Relaxed structures from a DFT study of the gas-phase ligand exchange AlF3 + SiH2Cl2 → AlHF2 + SiHCl2F

They can include metastable forms and fragments. Learned potentials proposed many of the starting structures.

A free molecule (2 Cl, 1 F, 1 H and 1 Si atoms, singlet), relaxed in ωB97X-D3(BJ):
5
pbc="F F F"
F 0.37 0.127 -1.576
Si -0.086 -0.043 -0.066
H -1.412 -0.668 -0.03
Cl 1.271 -1.205 0.881
Cl -0.143 1.788 0.791

The reactants' complex (1 Al, 2 Cl, 3 F, 2 H and 1 Si atoms, singlet), relaxed in ωB97X-D3(BJ):
9
pbc="F F F"
Al -0.989 -0.428 1.446
F -0.579 0.303 2.863
F -1.652 -1.935 1.475
F -1.46 0.574 0.192
Cl 2.491 0.258 -2.325
Si 0.762 0.424 -1.265
H -0.327 -0.183 -2.031
H 0.628 1.8 -0.784
Cl 1.125 -0.813 0.429
